Relaxed structures: P63/mmc BN(0001) on F-43m YNiBi(110)

11 cells of BN(0001) on 2 of YNiBi(110), with [5-4-10] along [001]; the film is strained by +2.2% and −4.2% in the plane and +0.0% along its normal. The learned potential PET-MAD placed the film on the substrate, for up to three pairs of terminations. DFT then relaxed up to 6 Å on each side of the interface, with the rest of the substrate held and the rest of the film rigid, and the same atoms of each slab alone.

The interface (66 B, 20 Bi, 66 N, 20 Ni and 20 Y atoms), relaxed in r2SCAN+rVV10:
192
Lattice="0 6.4275 0 -9.0898 0 0 0 0 53.76" pbc="T T F"
Bi -6.817 0.04 6.657
Bi -2.272 0.04 6.657
Y -6.82 3.206 6.828
Y -2.275 3.206 6.828
Ni -4.548 1.529 6.982
Ni -0.004 1.529 6.982
Ni -6.818 4.821 9.034
Ni -2.273 4.821 9.034
Y -4.546 6.426 9.044
Y -0.001 6.426 9.044
Bi -4.548 3.231 9.065
Bi -0.003 3.231 9.065
Bi -6.817 0 11.342
Bi -2.272 0 11.342
Ni -4.545 1.607 11.342
Ni 0 1.607 11.342
Y -6.817 3.214 11.342
Y -2.272 3.214 11.342
Y -4.545 0 13.614
Y 0 0 13.614
Bi -4.545 3.214 13.614
Bi 0 3.214 13.614
Ni -6.817 4.821 13.614
Ni -2.272 4.821 13.614
Bi -6.817 0 15.886
Bi -2.272 0 15.886
Ni -4.545 1.607 15.886
Ni 0 1.607 15.886
Y -6.817 3.214 15.886
Y -2.272 3.214 15.886
Y -4.545 0 18.159
Y 0 0 18.159
Bi -4.545 3.214 18.159
Bi 0 3.214 18.159
Ni -6.817 4.821 18.159
Ni -2.272 4.821 18.159
Bi -6.817 0 20.431
Bi -2.272 0 20.431
Ni -4.545 1.607 20.431
Ni 0 1.607 20.431
Y -6.817 3.214 20.431
Y -2.272 3.214 20.431
Bi -4.546 3.203 22.705
Bi -0.002 3.203 22.703
Ni -6.818 4.829 22.691
Ni -2.275 4.829 22.692
Y -4.547 6.414 22.705
Y -0.001 6.412 22.708
Bi -6.811 0.043 24.985
Bi -2.285 0.037 24.983
Ni -4.545 1.562 24.985
Ni -0.005 1.551 24.98
Y -6.822 3.235 24.979
Y -2.273 3.23 24.98
Ni -6.818 4.803 27.045
Ni -2.282 4.791 27.057
Y -0.012 6.401 27.22
Bi -4.554 3.203 27.302
Bi -0.002 3.2 27.303
Y -4.542 6.41 27.272
N -4.21 0.077 30.277
B -2.819 6.13 30.436
N -1.725 0.666 30.491
B -4.476 1.466 30.521
N -0.074 5.333 30.538
B -5.306 5.537 30.478
N -6.687 5.916 30.464
B -0.345 0.292 30.575
B -6.955 0.874 30.589
N -8.338 1.241 30.649
B -1.996 2.049 30.634
B -1.177 4.376 30.631
N -2.559 4.755 30.609
B -7.779 4.954 30.57
N -5.855 1.819 30.677
N -3.378 2.405 30.689
B -8.608 2.631 30.698
N -0.902 2.998 30.749
B -6.127 3.208 30.714
N -7.508 3.582 30.729
B -3.652 3.791 30.67
N -5.032 4.174 30.696
B -4.199 0.158 33.886
N -0.337 0.371 33.882
B -1.719 0.741 33.889
N -6.948 0.955 33.894
B -8.33 1.326 33.899
N -4.47 1.54 33.901
B -5.852 1.91 33.901
N -1.991 2.123 33.907
B -3.373 2.494 33.902
N -8.601 2.709 33.912
B -0.894 3.077 33.905
N -6.121 3.294 33.906
B -7.504 3.662 33.904
N -3.642 3.878 33.898
B -5.024 4.247 33.892
N -1.163 4.461 33.895
B -2.545 4.831 33.887
N -7.774 5.046 33.89
B -0.067 5.415 33.889
N -5.295 5.631 33.878
B -6.677 6 33.888
N -2.817 6.215 33.873
N -4.205 0.048 37.169
B -0.343 0.263 37.17
N -1.726 0.633 37.169
B -6.954 0.847 37.17
N -8.336 1.217 37.169
B -4.475 1.432 37.17
N -5.857 1.801 37.169
B -1.996 2.016 37.17
N -3.378 2.386 37.169
B -8.607 2.6 37.17
N -0.899 2.97 37.169
B -6.128 3.185 37.17
N -7.51 3.554 37.169
B -3.649 3.769 37.17
N -5.031 4.139 37.169
B -1.17 4.353 37.17
N -2.552 4.723 37.169
B -7.78 4.938 37.17
N -0.073 5.307 37.169
B -5.301 5.522 37.17
N -6.684 5.891 37.169
B -2.822 6.106 37.17
B -4.204 0.054 40.405
N -0.343 0.269 40.405
B -1.725 0.638 40.405
N -6.954 0.853 40.405
B -8.336 1.223 40.405
N -4.475 1.437 40.405
B -5.857 1.807 40.405
N -1.996 2.022 40.405
B -3.378 2.391 40.405
N -8.606 2.606 40.405
B -0.899 2.976 40.405
N -6.127 3.19 40.405
B -7.51 3.56 40.405
N -3.648 3.775 40.405
B -5.031 4.144 40.405
N -1.169 4.359 40.405
B -2.552 4.729 40.405
N -7.78 4.943 40.405
B -0.073 5.313 40.405
N -5.301 5.528 40.405
B -6.683 5.897 40.405
N -2.822 6.112 40.405
N -4.212 0.015 43.728
B -0.35 0.229 43.727
N -1.733 0.6 43.728
B -6.961 0.814 43.727
N -8.344 1.184 43.728
B -4.481 1.398 43.727
N -5.864 1.768 43.728
B -2.002 1.982 43.727
N -3.385 2.353 43.728
B -8.613 2.567 43.727
N -0.906 2.937 43.728
B -6.134 3.151 43.727
N -7.517 3.521 43.728
B -3.655 3.735 43.727
N -5.038 4.106 43.728
B -1.176 4.32 43.727
N -2.559 4.69 43.728
B -7.787 4.904 43.727
N -0.08 5.274 43.728
B -5.308 5.488 43.727
N -6.691 5.859 43.728
B -2.829 6.073 43.727
B -4.184 0.076 47.053
N -0.323 0.291 47.052
B -1.705 0.661 47.053
N -6.934 0.875 47.052
B -8.316 1.245 47.053
N -4.455 1.46 47.052
B -5.836 1.829 47.053
N -1.976 2.044 47.052
B -3.357 2.414 47.053
N -8.586 2.628 47.052
B -0.878 2.998 47.053
N -6.107 3.213 47.052
B -7.489 3.582 47.053
N -3.628 3.797 47.052
B -5.01 4.167 47.053
N -1.149 4.381 47.052
B -2.531 4.751 47.053
N -7.76 4.966 47.052
B -0.052 5.335 47.053
N -5.281 5.55 47.052
B -6.663 5.92 47.053
N -2.802 6.134 47.052

The strained slab of P63/mmc BN(0001) alone (66 B and 66 N atoms), relaxed in r2SCAN+rVV10:
132
Lattice="0 6.4275 0 -9.0898 0 0 0 0 30.24" pbc="T T F"
N -4.209 0.055 6.855
B -0.347 0.27 6.853
N -1.729 0.639 6.855
B -6.958 0.854 6.853
N -8.34 1.224 6.855
B -4.479 1.438 6.853
N -5.861 1.808 6.855
B -2 2.022 6.853
N -3.382 2.392 6.855
B -8.611 2.607 6.853
N -0.903 2.977 6.855
B -6.131 3.191 6.853
N -7.514 3.561 6.855
B -3.652 3.775 6.853
N -5.035 4.145 6.855
B -1.173 4.36 6.853
N -2.556 4.73 6.855
B -7.784 4.944 6.853
N -0.076 5.314 6.855
B -5.305 5.528 6.853
N -6.687 5.899 6.855
B -2.826 6.113 6.854
B -4.183 0.126 10.175
N -0.322 0.34 10.174
B -1.704 0.709 10.175
N -6.933 0.924 10.174
B -8.315 1.294 10.175
N -4.454 1.509 10.174
B -5.836 1.878 10.175
N -1.975 2.093 10.174
B -3.357 2.462 10.175
N -8.585 2.677 10.174
B -0.878 3.047 10.175
N -6.106 3.261 10.174
B -7.489 3.631 10.175
N -3.627 3.846 10.174
B -5.01 4.215 10.175
N -1.148 4.43 10.174
B -2.531 4.8 10.175
N -7.759 5.014 10.174
B -0.051 5.384 10.175
N -5.28 5.599 10.174
B -6.662 5.968 10.175
N -2.801 6.183 10.174
N -4.188 0.11 13.504
B -0.327 0.325 13.504
N -1.709 0.695 13.504
B -6.937 0.909 13.504
N -8.32 1.279 13.504
B -4.458 1.494 13.504
N -5.841 1.863 13.504
B -1.979 2.078 13.504
N -3.362 2.447 13.504
B -8.59 2.662 13.504
N -0.883 3.032 13.504
B -6.111 3.246 13.504
N -7.493 3.616 13.504
B -3.632 3.831 13.504
N -5.014 4.2 13.504
B -1.153 4.415 13.504
N -2.535 4.785 13.504
B -7.764 4.999 13.504
N -0.056 5.369 13.504
B -5.285 5.584 13.504
N -6.667 5.953 13.504
B -2.806 6.168 13.504
B -4.188 0.116 16.739
N -0.326 0.331 16.739
B -1.709 0.7 16.739
N -6.937 0.915 16.739
B -8.319 1.285 16.739
N -4.458 1.499 16.739
B -5.84 1.869 16.739
N -1.979 2.084 16.739
B -3.361 2.453 16.739
N -8.59 2.668 16.739
B -0.882 3.038 16.739
N -6.111 3.252 16.739
B -7.493 3.622 16.739
N -3.631 3.837 16.739
B -5.014 4.206 16.739
N -1.152 4.421 16.739
B -2.535 4.79 16.739
N -7.763 5.005 16.739
B -0.056 5.375 16.739
N -5.284 5.59 16.739
B -6.667 5.959 16.739
N -2.805 6.174 16.739
N -4.195 0.077 20.062
B -0.333 0.291 20.062
N -1.716 0.661 20.062
B -6.944 0.876 20.062
N -8.327 1.246 20.062
B -4.465 1.46 20.062
N -5.848 1.83 20.062
B -1.986 2.044 20.062
N -3.369 2.414 20.062
B -8.597 2.629 20.062
N -0.89 2.999 20.062
B -6.117 3.213 20.062
N -7.5 3.583 20.062
B -3.639 3.797 20.062
N -5.021 4.167 20.062
B -1.159 4.381 20.062
N -2.542 4.752 20.062
B -7.77 4.966 20.062
N -0.063 5.336 20.062
B -5.291 5.55 20.062
N -6.674 5.92 20.062
B -2.812 6.134 20.062
B -4.167 0.138 23.387
N -0.306 0.353 23.387
B -1.688 0.723 23.387
N -6.917 0.937 23.387
B -8.299 1.307 23.387
N -4.438 1.521 23.387
B -5.82 1.891 23.387
N -1.959 2.106 23.387
B -3.341 2.475 23.387
N -8.57 2.69 23.387
B -0.862 3.06 23.387
N -6.09 3.274 23.387
B -7.472 3.644 23.387
N -3.611 3.859 23.387
B -4.993 4.229 23.387
N -1.133 4.443 23.387
B -2.514 4.813 23.387
N -7.743 5.027 23.387
B -0.035 5.397 23.387
N -5.264 5.612 23.387
B -6.646 5.981 23.387
N -2.785 6.196 23.387
